Relaxed structures: P2/c ScTaO4(110) on R-3 MgTiO3(10-14)

1 cell of ScTaO4(110) on 1 of MgTiO3(10-14), with [001] along [1-210]; the film is strained by +0.3% and −1.7% in the plane and +0.7% along its normal. The learned potential PET-MAD placed the film on the substrate, for up to three pairs of terminations. DFT then relaxed up to 6 Å on each side of the interface, with the rest of the substrate held and the rest of the film rigid, and the same atoms of each slab alone.

The interface (14 Mg, 82 O, 10 Sc, 10 Ta and 14 Ti atoms), relaxed in r2SCAN+rVV10:
130
Lattice="5.0446 0 0 0 7.4233 0 0 0 51.2" pbc="T T F"
O 1.511 0.132 6.655
O 4.233 1.174 7.305
O 0.624 4.9 7.33
Ti 0.158 6.671 7.631
Mg 0.089 2.909 7.774
Ti 2.603 0.723 7.953
Mg 2.415 4.56 8.217
O 1.931 2.525 8.328
O 3.389 6.304 8.269
O 1.003 7.198 9.153
O 4.057 3.638 9.297
O 3.237 0.958 10.03
O 1.683 4.57 10.1
Ti 2.542 2.631 10.339
Mg 2.542 6.423 10.346
Mg 0.012 0.454 10.79
Ti 0.001 4.191 10.793
O 0.852 2.289 11.057
O 4.348 5.884 11.117
O 3.515 3.225 11.829
O 1.538 7.025 12.01
O 0.697 4.377 12.745
O 4.203 0.549 12.758
Mg 0 2.377 13.061
Ti 0 6.082 13.069
Ti 2.522 0.181 13.491
Mg 2.522 3.886 13.499
O 1.826 1.886 13.815
O 3.364 5.715 13.802
O 0.984 6.661 14.55
O 4.061 3.03 14.719
O 3.219 0.382 15.454
O 1.681 3.977 15.466
Ti 2.522 2.087 15.778
Mg 2.522 5.805 15.769
Ti 0 3.61 16.199
Mg 0 7.314 16.207
O 0.842 1.719 16.51
O 4.348 5.314 16.523
O 3.506 2.666 17.258
O 1.538 6.458 17.427
O 0.697 3.81 18.162
O 4.203 7.405 18.174
Mg 0 1.81 18.477
Ti 0 5.515 18.486
Mg 2.522 3.319 18.916
Ti 2.522 7.038 18.907
O 1.826 1.319 19.231
O 3.364 5.147 19.218
O 0.988 6.086 19.955
O 4.049 2.459 20.152
O 1.673 3.412 20.91
O 3.221 7.239 20.868
Ti 2.529 1.508 21.195
Mg 2.514 5.246 21.199
Ti 5.035 3.073 21.619
Mg 0 6.704 21.614
O 0.838 1.125 21.872
O 4.34 4.745 21.923
O 3.488 2.069 22.708
O 1.539 5.902 22.86
O 0.609 3.182 23.59
O 4.215 6.834 23.632
Mg 0.094 1.172 23.741
Ti 0.015 4.969 23.962
Mg 2.429 2.841 24.271
Ti 2.52 6.469 24.385
O 3.392 4.588 24.649
O 1.831 0.774 24.656
O 1.068 5.381 25.34
O 2.179 2.744 26.237
O 3.046 6.712 26.318
Sc 2.516 4.697 26.82
Ta 2.198 0.944 26.87
O 0.529 0.442 27.312
O 4.255 3.982 27.458
O 3.078 1.214 28.51
O 1.535 4.983 28.605
Sc 4.85 0.356 29.213
Ta 4.916 4.042 29.162
O 0.638 2.32 29.394
O 3.997 5.939 29.426
O 3.293 3.658 30.246
O 1.547 7.265 30.275
Sc 2.333 1.867 30.497
Ta 2.373 5.58 30.491
O 0.775 4.587 31.03
O 4.054 0.86 31.135
O 3.115 5.659 32.222
O 1.399 1.931 32.331
Sc 4.836 4.655 32.842
Ta 4.835 0.915 32.858
O 3.905 2.84 33.091
O 0.587 6.643 33.063
O 3.226 0.576 33.94
O 1.5 4.196 33.968
Ta 2.299 2.502 34.176
Sc 2.296 6.183 34.191
O 0.688 1.487 34.702
O 4.017 5.18 34.813
O 3.044 2.562 35.913
O 1.329 6.257 36.022
Sc 4.766 1.559 36.533
Ta 4.765 5.242 36.549
O 0.516 3.546 36.754
O 3.834 7.166 36.783
O 3.156 4.902 37.632
O 1.43 1.099 37.659
Sc 2.225 3.086 37.882
Ta 2.228 6.828 37.867
O 0.618 5.813 38.393
O 3.947 2.083 38.504
O 3.012 6.874 39.582
O 1.244 3.144 39.712
Ta 4.684 2.144 40.237
Sc 4.725 5.865 40.225
O 0.475 0.47 40.448
O 3.766 4.071 40.494
O 3.057 1.787 41.287
O 1.39 5.393 41.314
Sc 2.206 7.361 41.526
Ta 2.144 3.678 41.567
O 0.468 2.77 42.144
O 3.997 6.529 42.167
O 2.799 3.664 43.3
O 1.537 7.207 43.409
Ta 4.855 6.816 43.815
Sc 4.555 3.096 43.921
O 4.366 1.099 44.495
O 4.865 5.079 44.561

The strained slab of P2/c ScTaO4(110) alone (40 O, 10 Sc and 10 Ta atoms), relaxed in r2SCAN+rVV10:
60
Lattice="5.0446 0 0 0 7.4233 0 0 0 32" pbc="T T F"
O 2.211 2.646 6.793
O 2.719 6.626 6.865
Sc 2.512 4.63 7.432
Ta 2.23 0.911 7.54
O 0.508 0.517 7.965
O 4.265 4.075 8.066
O 3.074 1.196 9.19
O 1.566 4.95 9.218
Sc 4.866 0.369 9.84
Ta 4.924 4.053 9.801
O 0.635 2.337 10.048
O 4.019 5.944 10.081
O 3.304 3.656 10.871
O 1.552 7.255 10.917
Sc 2.343 1.864 11.138
Ta 2.39 5.582 11.124
O 0.779 4.589 11.649
O 4.06 0.86 11.779
O 3.122 5.651 12.859
O 1.407 1.923 12.968
Ta 4.843 0.908 13.495
Sc 4.844 4.648 13.479
O 3.912 2.832 13.728
O 0.595 6.635 13.7
O 3.234 0.568 14.577
O 1.508 4.188 14.604
Ta 2.307 2.494 14.813
Sc 2.303 6.175 14.828
O 0.696 1.479 15.339
O 4.025 5.172 15.45
O 3.052 2.554 16.55
O 1.337 6.249 16.659
Sc 4.774 1.551 17.17
Ta 4.773 5.234 17.186
O 0.524 3.538 17.391
O 3.842 7.158 17.419
O 1.438 1.091 18.296
O 3.164 4.894 18.268
Sc 2.233 3.078 18.519
Ta 2.236 6.82 18.504
O 0.626 5.805 19.03
O 3.954 2.075 19.141
O 3.02 6.866 20.219
O 1.252 3.136 20.349
Ta 4.692 2.137 20.874
Sc 4.733 5.857 20.862
O 0.482 0.462 21.085
O 3.774 4.064 21.131
O 3.065 1.779 21.924
O 1.398 5.385 21.951
Ta 2.152 3.671 22.204
Sc 2.214 7.353 22.163
O 0.476 2.763 22.781
O 4.004 6.522 22.804
O 2.807 3.656 23.937
O 1.545 7.199 24.045
Ta 4.863 6.808 24.452
Sc 4.563 3.088 24.558
O 4.373 1.091 25.132
O 4.873 5.071 25.198
